Relaxed structures from a DFT study of HF adsorbed on Si(111), with one Cl on each top Si atom

They can include metastable forms and reference structures, such as a clean host or a free molecule. Learned potentials proposed many of the starting structures, and made any amorphous part.

A slab (Cl9FH10Si54), relaxed in r2SCAN+rVV10 with the first 27 atoms held:
74
Lattice="11.531 0 0 -5.7655 9.9862 0 0 0 28" pbc="T T F"
H 1.921 1.11 5
H 5.765 1.11 5
H 9.609 1.11 5
H 0 4.439 5
H 3.843 4.439 5
H 7.687 4.439 5
H -1.922 7.767 5
H 1.921 7.767 5
H 5.765 7.767 5
Si 1.922 1.11 6.495
Si 5.766 1.11 6.495
Si 9.609 1.11 6.495
Si 0 4.438 6.495
Si 3.844 4.438 6.495
Si 7.687 4.438 6.495
Si -1.922 7.767 6.495
Si 1.922 7.767 6.495
Si 5.766 7.767 6.495
Si 0 0 7.28
Si 3.844 0 7.28
Si 7.687 0 7.28
Si -1.922 3.329 7.28
Si 1.922 3.329 7.28
Si 5.766 3.329 7.28
Si -3.844 6.657 7.28
Si 0 6.657 7.28
Si 3.844 6.657 7.28
Si 0.001 -0.001 9.629
Si 3.844 -0.001 9.629
Si 7.687 0 9.628
Si -1.922 3.329 9.628
Si 1.922 3.328 9.628
Si 5.766 3.329 9.628
Si -3.844 6.658 9.629
Si 0 6.657 9.628
Si 3.845 6.658 9.628
Si 0 2.218 10.415
Si 3.845 2.219 10.415
Si 7.688 2.219 10.415
Si -1.921 5.547 10.415
Si 1.923 5.547 10.413
Si 5.766 5.547 10.415
Si -3.843 8.876 10.417
Si 0.001 8.876 10.415
Si 3.844 8.877 10.415
Si 0 2.217 12.77
Si 3.843 2.216 12.771
Si 7.688 2.219 12.771
Si -1.924 5.549 12.77
Si 1.919 5.549 12.768
Si 5.767 5.549 12.771
Si -3.843 8.876 12.773
Si -0.002 8.877 12.77
Si 3.845 8.877 12.77
Si 1.922 1.109 13.544
Si 5.767 1.11 13.543
Si 9.609 1.109 13.543
Si -0.002 4.437 13.536
Si 3.843 4.438 13.532
Si 7.688 4.437 13.543
Si -1.921 7.766 13.546
Si 1.922 7.769 13.536
Si 5.766 7.767 13.544
Cl 1.923 1.115 15.604
Cl 5.767 1.108 15.603
Cl 9.611 1.108 15.603
Cl -0.001 4.436 15.602
Cl 3.855 4.431 15.603
Cl 7.689 4.437 15.603
Cl -1.915 7.762 15.605
Cl 1.923 7.766 15.602
Cl 5.762 7.763 15.604
H 2.044 5.467 17.104
F 1.928 5.533 18.019

A slab (Cl9FH10Si54), relaxed in r2SCAN+rVV10 with the first 27 atoms held:
74
Lattice="11.531 0 0 -5.7655 9.9862 0 0 0 28" pbc="T T F"
H 1.921 1.11 5
H 5.765 1.11 5
H 9.609 1.11 5
H 0 4.439 5
H 3.843 4.439 5
H 7.687 4.439 5
H -1.922 7.767 5
H 1.921 7.767 5
H 5.765 7.767 5
Si 1.922 1.11 6.495
Si 5.766 1.11 6.495
Si 9.609 1.11 6.495
Si 0 4.438 6.495
Si 3.844 4.438 6.495
Si 7.687 4.438 6.495
Si -1.922 7.767 6.495
Si 1.922 7.767 6.495
Si 5.766 7.767 6.495
Si 0 0 7.28
Si 3.844 0 7.28
Si 7.687 0 7.28
Si -1.922 3.329 7.28
Si 1.922 3.329 7.28
Si 5.766 3.329 7.28
Si -3.844 6.657 7.28
Si 0 6.657 7.28
Si 3.844 6.657 7.28
Si 0 0 9.628
Si 3.844 -0.001 9.628
Si 7.687 0 9.629
Si -1.921 3.329 9.628
Si 1.922 3.329 9.628
Si 5.766 3.328 9.628
Si -3.843 6.658 9.628
Si 0 6.658 9.629
Si 3.843 6.657 9.628
Si 0.001 2.219 10.415
Si 3.844 2.218 10.415
Si 7.688 2.219 10.415
Si -1.921 5.547 10.415
Si 1.922 5.547 10.415
Si 5.766 5.547 10.413
Si -3.843 8.877 10.415
Si 0 8.876 10.417
Si 3.844 8.876 10.415
Si 0 2.219 12.77
Si 3.844 2.216 12.77
Si 7.687 2.216 12.77
Si -1.92 5.549 12.771
Si 1.92 5.549 12.77
Si 5.765 5.548 12.768
Si -3.841 8.877 12.77
Si 0 8.876 12.773
Si 3.842 8.877 12.77
Si 1.922 1.109 13.543
Si 5.766 1.109 13.544
Si 9.611 1.109 13.543
Si 0.001 4.437 13.543
Si 3.843 4.437 13.534
Si 7.689 4.437 13.535
Si -1.921 7.766 13.545
Si 1.923 7.766 13.545
Si 5.766 7.768 13.534
Cl 1.924 1.109 15.603
Cl 5.767 1.115 15.604
Cl 9.611 1.109 15.603
Cl 0.001 4.437 15.603
Cl 3.84 4.434 15.602
Cl 7.692 4.435 15.603
Cl -1.926 7.763 15.604
Cl 1.929 7.763 15.604
Cl 5.767 7.771 15.602
H 5.774 5.541 17.09
F 5.745 5.554 18.015

A slab (Cl9FH10Si54), relaxed in r2SCAN+rVV10 with the first 27 atoms held:
74
Lattice="11.531 0 0 -5.7655 9.9862 0 0 0 28" pbc="T T F"
H 1.921 1.11 5
H 5.765 1.11 5
H 9.609 1.11 5
H 0 4.439 5
H 3.843 4.439 5
H 7.687 4.439 5
H -1.922 7.767 5
H 1.921 7.767 5
H 5.765 7.767 5
Si 1.922 1.11 6.495
Si 5.766 1.11 6.495
Si 9.609 1.11 6.495
Si 0 4.438 6.495
Si 3.844 4.438 6.495
Si 7.687 4.438 6.495
Si -1.922 7.767 6.495
Si 1.922 7.767 6.495
Si 5.766 7.767 6.495
Si 0 0 7.28
Si 3.844 0 7.28
Si 7.687 0 7.28
Si -1.922 3.329 7.28
Si 1.922 3.329 7.28
Si 5.766 3.329 7.28
Si -3.844 6.657 7.28
Si 0 6.657 7.28
Si 3.844 6.657 7.28
Si 0 0 9.628
Si 3.844 -0.001 9.629
Si 7.688 0 9.628
Si -1.921 3.33 9.629
Si 1.922 3.329 9.629
Si 5.766 3.329 9.629
Si -3.843 6.657 9.629
Si 0 6.657 9.629
Si 3.844 6.657 9.628
Si 0 2.219 10.415
Si 3.845 2.219 10.414
Si 7.689 2.219 10.415
Si -1.921 5.548 10.418
Si 1.923 5.548 10.415
Si 5.766 5.548 10.415
Si -3.843 8.876 10.415
Si 0.001 8.876 10.415
Si 3.845 8.876 10.415
Si -0.001 2.22 12.77
Si 3.845 2.219 12.769
Si 7.69 2.22 12.77
Si -1.921 5.548 12.773
Si 1.921 5.549 12.77
Si 5.768 5.549 12.77
Si -3.843 8.874 12.77
Si 0.001 8.874 12.77
Si 3.844 8.877 12.77
Si 1.922 1.108 13.534
Si 5.768 1.108 13.534
Si 9.611 1.108 13.543
Si 0.002 4.438 13.545
Si 3.845 4.439 13.535
Si 7.688 4.438 13.545
Si -1.92 7.767 13.545
Si 1.924 7.767 13.543
Si 5.766 7.767 13.543
Cl 1.919 1.105 15.602
Cl 5.773 1.105 15.602
Cl 9.611 1.109 15.603
Cl 0.007 4.434 15.604
Cl 3.846 4.442 15.602
Cl 7.684 4.434 15.604
Cl -1.92 7.774 15.604
Cl 1.924 7.767 15.603
Cl 5.768 7.767 15.603
H 3.85 2.202 17.087
F 3.848 2.208 18.013
